Relaxed structures from a DFT study of an O vacancy near the interface of amorphous HfO2 on monolayer WS2

They can include metastable forms and reference structures, such as a clean host or a free molecule. Learned potentials proposed many of the starting structures, and made any amorphous part.

A periodic cell (H16Hf92O191S64W32, charge +2), relaxed in HSE06+D3(BJ):
395
Lattice="12.6809 10.9819 0 -12.6808 10.9819 0 0 0 19.6542" pbc="T T T"
S 1.272 1.371 1.515
S -3.479 4.115 1.525
S -0.309 4.114 1.513
S 2.849 4.112 1.536
S -5.077 6.873 1.517
S -1.899 6.863 1.505
S 1.276 6.865 1.507
S 4.426 6.875 1.53
S 7.604 6.862 1.506
S -9.813 9.619 1.518
S -6.659 9.62 1.55
S -3.485 9.633 1.542
S -0.307 9.627 1.507
S 2.861 9.627 1.518
S 6.013 9.623 1.534
S 9.194 9.627 1.523
S -8.248 12.358 1.528
S -5.073 12.355 1.526
S 1.268 12.356 1.54
S 4.425 12.362 1.532
S 7.597 12.361 1.51
S 10.784 12.366 1.531
S -6.662 15.095 1.519
S -3.472 15.088 1.534
S -0.307 15.088 1.534
S 2.848 15.095 1.549
S 6.013 15.101 1.525
S -1.893 17.83 1.501
S 1.277 17.839 1.515
S 4.424 17.863 1.549
S -0.3 20.597 1.488
S -1.892 12.364 1.558
W -1.883 19.671 3.035
W -0.311 0.448 3.059
W -1.894 3.216 3.078
W 1.265 3.197 3.078
W 2.852 5.949 3.072
W -6.657 5.954 3.074
W -3.49 5.954 3.059
W -0.309 5.951 3.056
W 6.021 5.951 3.063
W -8.243 8.705 3.091
W -5.077 8.695 3.077
W -1.884 8.693 3.055
W 1.275 8.694 3.055
W 4.436 8.701 3.077
W 7.598 8.69 3.057
W -9.834 11.443 3.078
W -6.661 11.447 3.085
W -0.309 11.433 3.092
W 2.849 11.444 3.09
W 6.017 11.448 3.077
W -3.494 11.452 3.088
W 9.182 11.451 3.063
W -8.243 14.186 3.079
W -5.075 14.189 3.07
W -1.892 14.195 3.1
W 1.269 14.181 3.102
W 4.439 14.187 3.088
W 7.605 14.19 3.063
W -3.49 16.935 3.058
W -0.309 16.93 3.067
W 2.853 16.931 3.085
W 1.275 19.676 3.053
S 1.248 1.359 4.612
S -3.49 4.129 4.618
S -0.31 4.139 4.618
S 2.856 4.121 4.63
S -5.067 6.866 4.617
S -1.903 6.862 4.597
S 1.272 6.867 4.613
S 4.441 6.864 4.62
S 7.607 6.869 4.609
S -9.84 9.611 4.627
S -6.653 9.615 4.643
S -3.475 9.592 4.601
S -0.299 9.585 4.607
S 2.848 9.602 4.626
S 6.028 9.61 4.627
S 9.201 9.587 4.568
S 1.261 12.344 4.642
S 10.769 12.35 4.61
S -8.25 12.358 4.633
S -5.084 12.369 4.635
S -1.911 12.353 4.646
S 4.439 12.357 4.639
S 7.602 12.365 4.621
S -6.656 15.11 4.619
S -3.495 15.117 4.625
S -0.309 15.121 4.641
S 2.864 15.107 4.645
S 6.032 15.108 4.622
S 4.445 17.849 4.631
S -1.906 17.853 4.594
S 1.273 17.854 4.62
S -0.308 20.575 4.587
H 8.977 10.178 6.652
H -3.713 10.137 6.784
H -1.29 18.478 6.885
H -1.378 7.34 6.958
H -3.633 14.321 6.988
O -10.278 12.893 7.147
H -3.723 3.467 7.151
O -0.627 2.609 7.271
O -0.897 10.634 7.307
O 11.917 10.714 7.29
O 9.158 10.838 7.327
O 2.483 13.069 7.252
O -0.449 18.587 7.34
O -0.541 7.46 7.417
O -0.676 13.539 7.412
H 6.288 16.447 7.383
O -5.913 6.294 7.523
O -3.65 10.818 7.458
Hf 10.722 12.218 7.505
H -6.345 16.37 7.52
Hf -2.032 12.184 7.633
O 1.631 4.766 7.723
O 6.783 6.232 7.685
O 1.608 15.761 7.652
O 3.641 17.595 7.651
O 3.654 6.638 7.807
O -8.349 9.807 7.83
O 4.277 9.863 7.828
O -3.655 13.825 7.819
O 5.324 14.901 7.825
O 8.908 13.869 7.925
O -7.279 14.905 7.895
O -10.741 9.801 8.009
O 1.856 9.82 7.957
O -1.618 16.153 8.079
Hf 1.053 2.818 8.251
Hf -9.563 11.516 8.348
Hf 3.062 11.55 8.337
O -7.505 12.087 8.322
O 5.151 12.145 8.291
Hf 1.008 13.864 8.348
Hf 3.597 15.726 8.328
Hf 3.664 4.741 8.365
O -1.567 4.945 8.444
O 7.55 9.09 8.431
Hf -0.076 9.29 8.42
Hf 0.002 20.324 8.415
Hf 0.15 16.874 8.528
Hf 0.141 5.843 8.638
Hf -9.387 8.223 8.643
Hf 3.201 8.318 8.641
O -5.086 8.947 8.572
Hf 6.594 13.635 8.68
Hf -6.668 10.184 8.813
Hf -6.102 13.567 8.792
Hf 5.95 10.303 8.85
O 1.265 7.562 9.103
O 1.355 18.509 9.084
O 1.005 1.15 9.338
Hf -5.462 6.959 9.27
Hf 7.236 7.216 9.256
O 7.49 11.712 9.251
O 1.083 12.131 9.324
O 2.988 3.078 9.438
O -3.519 6.462 9.422
Hf 9.098 10.133 9.377
O -5.239 11.732 9.425
O 10.439 11.776 9.414
Hf -2.906 15.511 9.402
O -3.583 17.462 9.378
O -1.978 19.891 9.4
O -7.37 8.011 9.54
O -1.977 8.847 9.476
Hf -3.58 10.039 9.516
O -2.288 11.717 9.539
Hf -3.073 4.425 9.645
O 5.322 8.171 9.564
O 2.892 14.256 9.647
O 7.467 15.478 9.593
O -4.857 15.008 9.763
O 0.353 15.215 9.851
O 0.77 4.176 10.099
O 3.75 16.544 10.22
O 3.788 5.323 10.346
O 3.18 11.138 10.342
O 0.427 9.746 10.354
O -9.532 11.176 10.36
O -0.474 17.571 10.402
O 0.473 20.653 10.391
O -0.46 6.512 10.514
O 5.97 13.57 10.547
O -1.548 3.242 10.633
O -1.852 14.169 10.648
O 3.062 8.256 10.728
O -6.922 10.393 10.738
O -6.758 13.65 10.698
O -9.574 8.344 10.782
O 8.425 8.564 10.818
O 5.794 10.617 10.797
Hf -2.44 18.405 10.904
O 6.492 6.109 10.967
Hf -2.47 7.359 11.013
O -4.189 8.541 10.972
O 8.563 13.685 10.995
Hf 2.517 3.878 11.239
O -6.161 6.244 11.158
Hf 4.64 7.01 11.211
Hf 0.839 7.996 11.222
Hf -11.551 11.456 11.2
Hf 1.183 11.515 11.209
Hf 0.917 18.879 11.191
Hf -8.023 7.009 11.327
O 8.88 10.954 11.303
Hf 10.314 12.585 11.316
O -2.396 16.404 11.263
O -2.496 5.356 11.409
O -3.904 10.922 11.396
Hf 7.119 12.081 11.436
Hf -5.859 11.962 11.542
Hf -2.476 12.502 11.488
Hf 2.992 15.004 11.516
Hf 6.868 15.17 11.608
Hf -0.524 15.672 11.637
Hf -5.574 15.183 11.679
Hf -0.559 4.712 11.78
Hf -8.668 10.184 11.874
Hf 4.074 10.188 11.896
O -4.385 13.437 11.903
O 1.494 16.418 11.937
O 1.444 5.362 12.12
O 1.823 13.288 12.123
O -1.01 19.244 12.119
O -0.67 0.74 12.172
O 1.772 2.209 12.163
O -1.022 8.274 12.167
O -0.646 11.736 12.193
O 4.92 15.207 12.35
O 5.28 8.561 12.458
O 2.072 10.16 12.458
O -7.486 8.623 12.572
O -10.559 10.303 12.572
Hf 8.272 9.313 12.756
O -7.736 11.686 12.817
Hf -4.346 9.35 12.883
O 3.853 6.514 12.998
O 1.551 7.795 13.041
O -3.37 18.417 12.971
O -4.477 4.689 13.095
O -3.395 7.417 13.092
O 4.534 11.601 13.099
O 6.902 13.413 13.061
O -4.204 15.724 13.082
O 3.765 17.508 13.139
O 1.552 18.894 13.054
O 7.135 10.876 13.174
O 9.812 12.713 13.29
O -0.33 3.513 13.421
O -5.366 11.061 13.361
O -6.395 14.183 13.368
O -0.362 14.589 13.357
O -0.708 6.056 13.513
O 9.961 9.861 13.523
O -2.664 12.648 13.493
O 3.149 3.921 13.551
O -2.624 9.825 13.573
O 2.783 15.041 13.706
O -0.468 17.154 13.679
O 6.125 5.872 14.014
Hf 2.075 6.029 13.985
Hf 1.784 17.072 14.001
Hf -1.607 18.972 14.043
Hf -1.59 7.875 14.147
Hf 11.187 11.392 14.134
Hf 1.325 13.604 14.145
Hf 1.453 2.597 14.205
O -6.645 5.966 14.231
Hf -1.32 11.282 14.206
Hf -4.071 13.974 14.233
Hf 5.087 7.639 14.303
Hf 8.557 14.02 14.332
Hf -7.68 7.723 14.399
O 7.218 8.299 14.387
Hf 1.687 9.382 14.37
Hf -4.547 17.286 14.429
Hf 1.621 20.445 14.441
Hf -4.615 6.295 14.458
O -5.503 8.351 14.47
Hf 5.936 11.891 14.465
Hf 4.653 15.471 14.48
O -0.408 20.626 14.52
O -0.339 9.463 14.622
O 1.606 11.485 14.62
Hf -6.771 11.814 14.614
Hf -7.725 15.207 14.591
O 3.672 9.096 14.768
O -10.857 11.541 14.753
O -9.117 9.099 14.908
Hf -1.05 4.77 15.111
O 4.824 13.501 15.145
O 1.088 4.564 15.241
O -2.704 6.085 15.216
Hf -1.102 15.774 15.216
O -2.609 17.228 15.154
O -7.965 13.264 15.346
O 0.955 15.543 15.338
O -0.16 1.764 15.37
O 3.712 5.856 15.393
O 1.592 7.461 15.361
O -0.221 12.799 15.377
O 1.32 18.526 15.399
O -2.438 3.279 15.462
O -5.157 12.784 15.508
O -2.522 14.305 15.482
O -4.846 15.524 15.503
O 3.463 16.872 15.483
O -4.881 4.519 15.56
O 7.555 12.774 15.57
O -7.018 10.268 15.745
O 5.778 10.336 15.712
O -2.417 11.482 15.832
O 10.236 11.554 15.825
O -2.731 8.658 15.906
O 9.988 8.743 15.892
O -0.649 6.721 16.134
O 2.285 13.549 16.09
O 2.309 2.597 16.184
O 5.327 7.792 16.319
O -7.447 7.789 16.43
O -4.829 6.919 16.531
O 7.911 6.937 16.496
Hf 7.141 8.907 16.586
O 1.738 9.642 16.595
O -7.294 15.377 16.635
O 5.285 15.503 16.619
O -0.66 17.446 16.553
Hf -5.597 8.851 16.658
O -11.027 9.675 16.684
Hf 1.334 11.681 16.699
Hf 3.987 9.501 16.804
Hf -11.381 11.716 16.781
Hf -8.794 9.483 16.936
Hf -1.423 2.14 17.042
O -0.777 4.189 17.108
Hf -2.453 7.069 17.124
O -4.573 10.497 17.108
Hf -1.412 13.028 17.065
Hf 4.264 13.431 17.106
Hf -2.456 18.13 17.141
Hf 0.892 7.74 17.173
O 8.129 10.538 17.198
O -0.827 15.006 17.18
Hf 1.283 4.013 17.29
O 3.388 11.494 17.256
Hf -8.433 13.367 17.289
Hf 1.246 14.936 17.302
Hf -5.368 16.029 17.348
Hf 0.852 18.685 17.292
Hf -5.469 5.062 17.382
Hf 3.886 6.017 17.409
Hf -2.38 10.146 17.358
Hf 10.298 10.219 17.367
O -0.542 11.049 17.397
O 12.096 11.161 17.453
O -9.353 11.499 17.471
Hf -4.868 12.509 17.499
Hf 7.764 12.545 17.543
Hf 3.815 16.95 17.479
O 1.669 5.959 17.777
O 3.166 7.909 17.779
O -1.008 8.36 17.948
O 5.819 12.57 17.945
O 1.672 16.868 17.866
O 3.052 18.877 17.858
O -1.022 19.478 17.934
O 0.55 2.282 18.032
O -6.791 12.511 17.996
O 0.593 13.147 18.012
O 3.261 14.948 18.049
O 3.295 4.054 18.064
O 5.721 9.366 18.141
O -4.737 14.382 18.12
O -7.016 9.445 18.197
O -2.897 12.17 18.206
O 9.781 12.313 18.185
O 7.837 14.418 18.193
O -3.442 16.638 18.235
O -3.494 5.657 18.265
O -3.664 8.501 18.267
O 9.02 8.531 18.275
O 5.731 6.064 18.482
H 5.912 10.187 18.605
H -6.829 10.319 18.561
O 5.667 17.026 18.564
H -3.151 4.885 18.721
H -3.035 15.874 18.651
H 5.897 6.846 19.016
H -6.859 6.753 19.192
H -3.754 8.348 19.209
H 8.889 8.447 19.221

A periodic cell (H16Hf92O191S64W32, charge +1, net moment 1 μB), relaxed in HSE06+D3(BJ):
395
Lattice="12.6809 10.9819 0 -12.6808 10.9819 0 0 0 19.6542" pbc="T T T"
S 1.275 1.359 1.524
S -3.474 4.098 1.526
S -0.304 4.099 1.523
S 2.853 4.1 1.548
S -1.892 6.845 1.508
S 7.605 6.85 1.514
S -5.075 6.855 1.516
S 1.281 6.85 1.52
S 4.425 6.864 1.55
S -9.811 9.607 1.521
S -6.659 9.605 1.547
S -3.481 9.618 1.545
S -0.298 9.61 1.51
S 2.866 9.61 1.53
S 6.016 9.604 1.543
S 9.195 9.612 1.534
S -8.246 12.345 1.534
S -5.073 12.342 1.526
S 1.273 12.341 1.542
S 4.429 12.345 1.536
S 7.6 12.344 1.515
S 10.788 12.35 1.538
S -6.662 15.083 1.527
S -3.47 15.074 1.534
S -0.302 15.075 1.533
S 6.016 15.086 1.524
S -1.891 17.818 1.503
S 1.281 17.826 1.517
S 4.426 17.845 1.547
S -0.297 20.584 1.493
S -1.887 12.349 1.558
S 2.85 15.079 1.551
W -1.879 19.656 3.041
W -0.308 0.433 3.067
W -1.891 3.2 3.084
W 1.269 3.183 3.09
W -6.655 5.938 3.073
W -3.488 5.938 3.06
W -0.306 5.935 3.065
W 2.854 5.934 3.088
W 6.025 5.937 3.074
W -8.241 8.688 3.09
W -5.077 8.678 3.075
W -1.879 8.677 3.054
W 1.278 8.68 3.067
W 4.44 8.689 3.093
W 7.601 8.676 3.068
W -9.83 11.429 3.084
W -6.659 11.432 3.087
W -3.492 11.438 3.087
W -0.304 11.418 3.092
W 2.852 11.43 3.096
W 6.021 11.431 3.083
W 9.186 11.437 3.069
W -8.239 14.171 3.089
W -5.072 14.175 3.072
W -1.889 14.183 3.098
W 1.272 14.166 3.103
W 4.442 14.172 3.089
W 7.608 14.176 3.064
W -3.487 16.919 3.06
W -0.305 16.916 3.067
W 2.856 16.917 3.087
W 1.278 19.661 3.056
S 1.252 1.342 4.621
S -3.489 4.115 4.62
S -0.309 4.122 4.628
S 2.861 4.105 4.643
S -1.903 6.848 4.6
S 4.447 6.85 4.634
S -5.067 6.85 4.618
S 1.273 6.853 4.626
S 7.615 6.853 4.616
S -9.834 9.593 4.629
S -6.651 9.597 4.643
S -3.475 9.573 4.593
S -0.3 9.573 4.61
S 2.85 9.592 4.638
S 6.034 9.598 4.64
S 9.208 9.574 4.577
S -8.245 12.341 4.64
S -1.907 12.339 4.641
S 1.263 12.331 4.645
S 4.443 12.344 4.643
S 10.771 12.334 4.618
S -5.08 12.354 4.635
S 7.605 12.353 4.625
S -6.649 15.095 4.625
S -3.491 15.102 4.628
S -0.306 15.109 4.641
S 2.867 15.091 4.647
S 6.035 15.095 4.623
S -1.904 17.835 4.596
S 1.275 17.839 4.623
S 4.448 17.833 4.632
S -0.302 20.558 4.593
H -3.691 10.136 6.711
H 8.996 10.098 6.69
H -1.393 7.403 6.948
H -1.396 18.402 6.945
O -10.297 12.923 7.15
H -3.651 14.37 7.135
H -3.712 3.416 7.156
O 2.482 13.008 7.24
O -0.666 2.561 7.284
O -0.807 10.646 7.304
O 11.868 10.653 7.281
O -0.55 7.485 7.403
O -3.558 10.806 7.385
O 9.119 10.775 7.36
O -0.621 13.548 7.362
H -6.368 16.419 7.445
O -0.535 18.5 7.359
Hf 10.687 12.163 7.532
H 6.288 16.435 7.453
O -5.973 6.317 7.576
O 6.713 6.309 7.576
Hf -1.964 12.181 7.57
O 1.608 15.743 7.632
O 1.571 4.752 7.689
O 3.611 6.615 7.712
O 3.636 17.613 7.669
O -8.389 9.822 7.847
O 4.295 9.798 7.847
O -7.346 14.879 7.805
O 5.323 14.876 7.814
O -3.692 13.808 7.921
O 8.906 13.817 7.927
O -10.789 9.782 7.988
O 1.886 9.77 7.984
Hf 1.014 2.811 8.254
Hf 3.618 4.728 8.303
Hf -9.606 11.512 8.341
Hf 3.082 11.501 8.335
O -7.549 12.109 8.316
O 5.159 12.084 8.28
Hf 3.599 15.727 8.313
O -1.663 16.016 8.287
O -1.619 4.929 8.418
Hf 1.048 13.837 8.355
Hf -0.043 20.26 8.41
O -5.14 9.009 8.515
O 7.546 8.988 8.509
Hf -0.047 9.287 8.451
Hf 0.092 5.839 8.589
Hf 0.119 16.81 8.564
Hf -9.437 8.239 8.651
Hf 3.228 8.246 8.665
Hf -6.118 13.598 8.733
Hf 6.576 13.59 8.681
Hf -6.727 10.24 8.878
Hf 5.966 10.232 8.865
O 1.272 7.51 9.099
O 1.294 18.492 9.069
O 1.006 1.132 9.315
Hf -5.488 7.063 9.279
Hf 7.201 7.062 9.274
O -5.223 11.709 9.293
O 7.485 11.667 9.269
O 1.064 12.097 9.323
O -3.572 6.436 9.419
O -2.003 8.862 9.439
Hf -3.604 10.083 9.435
Hf 9.089 10.065 9.423
O 10.437 11.728 9.44
O -3.572 17.434 9.424
O -1.987 19.837 9.421
O 2.945 3.115 9.454
O -2.24 11.711 9.47
Hf -3.105 4.402 9.646
O -7.391 8.106 9.593
O 5.285 8.063 9.594
O 2.959 14.204 9.61
O -5.15 15.364 9.562
Hf -3.033 15.413 9.55
O 7.46 15.394 9.591
O 0.542 15.239 9.895
O 0.717 4.192 10.089
O 3.721 16.528 10.203
O 3.73 5.392 10.264
O -9.548 11.15 10.343
O 3.171 11.126 10.336
O -0.538 6.524 10.443
O 0.449 9.685 10.396
O -0.493 17.524 10.447
O 0.433 20.649 10.369
O 5.95 13.529 10.55
O -1.573 3.239 10.633
O -6.759 13.626 10.615
O -1.603 14.179 10.588
O 3.044 8.233 10.771
O -6.907 10.587 10.811
O 5.797 10.559 10.801
O 3.048 19.269 10.772
O 8.447 8.539 10.874
O -4.25 8.55 10.879
Hf -2.462 18.341 10.948
Hf -2.5 7.375 10.95
O 8.554 13.653 11.021
O -6.193 6.236 11.106
O 6.485 6.176 11.099
O -4.158 13.625 11.097
Hf 2.484 3.954 11.227
Hf 0.86 7.893 11.218
Hf -11.555 11.448 11.187
Hf 1.174 11.497 11.215
Hf 0.888 18.886 11.196
Hf 4.608 6.95 11.301
Hf -8.066 6.997 11.318
O -3.847 10.948 11.342
O 8.875 10.937 11.33
Hf 10.301 12.568 11.328
O -2.501 5.369 11.418
Hf 7.098 12.052 11.447
Hf -2.393 12.556 11.355
O -2.428 16.33 11.359
Hf -5.629 12.079 11.494
Hf 2.96 14.981 11.483
Hf -5.669 15.164 11.593
Hf 6.84 15.151 11.589
Hf -0.492 15.651 11.639
Hf -0.585 4.734 11.735
Hf -8.652 10.216 11.895
Hf 4.051 10.191 11.89
O 1.412 5.57 11.982
O 1.509 16.415 11.973
O 1.724 2.242 12.103
O -1.045 8.237 12.138
O 1.807 13.282 12.117
O -1.032 19.23 12.138
O -0.672 0.74 12.186
O -0.643 11.756 12.208
O 4.897 15.219 12.326
O -7.47 8.619 12.52
O 5.217 8.572 12.493
O -10.608 10.248 12.518
O 2.098 10.255 12.518
Hf -4.419 9.32 12.796
Hf 8.282 9.305 12.784
O -3.413 7.422 13.024
O -8.082 11.649 13.05
O -3.384 18.389 13.02
O -4.497 4.693 13.075
O 1.567 7.898 13.055
O 4.581 11.624 13.052
O 6.887 13.416 13.062
O -5.833 13.48 13.102
O -4.39 15.677 13.106
O 1.532 18.87 13.054
O 3.839 6.468 13.152
O -5.522 10.915 13.236
O 7.145 10.873 13.198
O 3.775 17.524 13.157
O -2.855 12.692 13.339
O 9.822 12.709 13.307
O -0.345 3.59 13.385
O -0.356 14.581 13.38
O 2.901 4.014 13.507
O -2.712 9.841 13.534
O 9.971 9.844 13.541
O -0.526 6.152 13.653
O 2.791 15.025 13.701
O -0.468 17.152 13.699
Hf 1.846 6.091 13.99
Hf 1.795 17.062 14.009
Hf -1.632 7.959 14.08
Hf 11.195 11.366 14.141
Hf -1.603 18.947 14.072
Hf 1.387 2.606 14.156
O 6.07 5.947 14.237
O -6.643 5.969 14.228
Hf -1.476 11.353 14.16
Hf 1.341 13.591 14.161
Hf 5.072 7.744 14.348
Hf -4.108 14.01 14.348
Hf 8.556 14.024 14.312
Hf -4.613 6.306 14.435
Hf -7.651 7.752 14.361
O -5.494 8.338 14.424
O 7.205 8.321 14.414
Hf 1.632 9.46 14.406
Hf 1.624 20.437 14.408
Hf 4.677 4.486 14.517
O -0.406 9.591 14.537
Hf -6.765 11.9 14.502
Hf 5.928 11.893 14.466
Hf 4.652 15.471 14.472
Hf -4.578 17.289 14.456
O -0.406 20.6 14.54
O -10.921 11.539 14.69
O 1.727 11.531 14.689
O 3.592 9.085 14.841
O -9.103 9.112 14.863
Hf -1.081 4.801 15.196
O -2.663 6.192 15.165
O -7.869 13.5 15.191
O 4.815 13.501 15.155
Hf -1.084 15.783 15.218
O -2.637 17.193 15.18
O -0.194 1.779 15.344
O 1.006 4.562 15.286
O 0.965 15.547 15.35
O 1.379 7.529 15.382
O -0.216 12.753 15.365
O 1.36 18.528 15.399
O -2.459 3.298 15.469
O 3.453 5.824 15.489
O -2.46 14.271 15.501
O 3.456 16.836 15.495
O -4.837 4.554 15.55
O -5.137 12.787 15.589
O 7.549 12.792 15.561
O -4.821 15.538 15.569
O -6.966 10.326 15.709
O 5.733 10.306 15.676
O -2.468 11.527 15.833
O 10.219 11.547 15.821
O -2.695 8.717 15.899
O 10.003 8.725 15.9
O 2.317 2.617 16.104
O 2.292 13.581 16.126
O -0.662 6.535 16.443
O -7.428 7.823 16.389
O 5.263 7.807 16.383
O -4.813 6.964 16.513
O 7.883 6.97 16.523
O -0.655 17.493 16.511
Hf -5.605 8.917 16.616
Hf 7.086 8.925 16.617
O 1.678 9.672 16.645
O -7.362 15.526 16.619
O 5.308 15.508 16.619
O -11.007 9.686 16.662
Hf -11.361 11.718 16.727
Hf 1.317 11.711 16.733
Hf -8.771 9.516 16.876
Hf 3.919 9.512 16.854
Hf -1.418 2.103 17.039
Hf -2.471 7.124 17.14
Hf -1.421 13.07 17.065
Hf 4.263 13.445 17.118
O -0.792 4.09 17.154
O -4.579 10.526 17.193
O 8.112 10.537 17.176
Hf -8.417 13.44 17.152
O -0.814 15.052 17.194
Hf -2.457 18.123 17.156
Hf 1.277 3.997 17.287
Hf 0.862 7.728 17.258
O -9.318 11.533 17.335
O 3.37 11.517 17.31
Hf 1.259 14.966 17.319
Hf 0.868 18.71 17.281
Hf -5.458 5.089 17.363
Hf -2.389 10.19 17.373
Hf 10.3 10.204 17.361
O -0.578 11.111 17.426
O 12.105 11.139 17.42
Hf -5.435 16.075 17.38
Hf 3.838 6.005 17.474
Hf 7.776 12.555 17.529
Hf 3.826 16.973 17.473
Hf -4.904 12.543 17.557
O 3.09 7.922 17.819
O 3.079 18.903 17.828
O 1.674 5.928 17.858
O -1.019 8.458 17.95
O 5.829 12.551 17.934
O 1.678 16.901 17.879
O 0.605 2.234 18.012
O -6.85 12.563 17.972
O 0.591 13.19 18.033
O -1.015 19.47 17.954
O 3.285 4.01 18.07
O 3.282 14.977 18.069
O -3.485 5.666 18.247
O -7.019 9.458 18.172
O 5.666 9.48 18.153
O -2.905 12.258 18.216
O 9.778 12.287 18.194
O -4.833 14.43 18.179
O 7.831 14.433 18.173
O -3.642 8.529 18.295
O 9.039 8.549 18.294
O -3.474 16.657 18.258
O -6.994 6.096 18.547
H -6.835 10.327 18.548
H 5.836 10.366 18.499
O 5.692 6.087 18.554
H -3.125 4.886 18.672
H -3.095 15.879 18.672
H 5.853 6.823 19.147
H -6.833 6.862 19.101
H -3.731 8.412 19.242
H 8.949 8.461 19.244
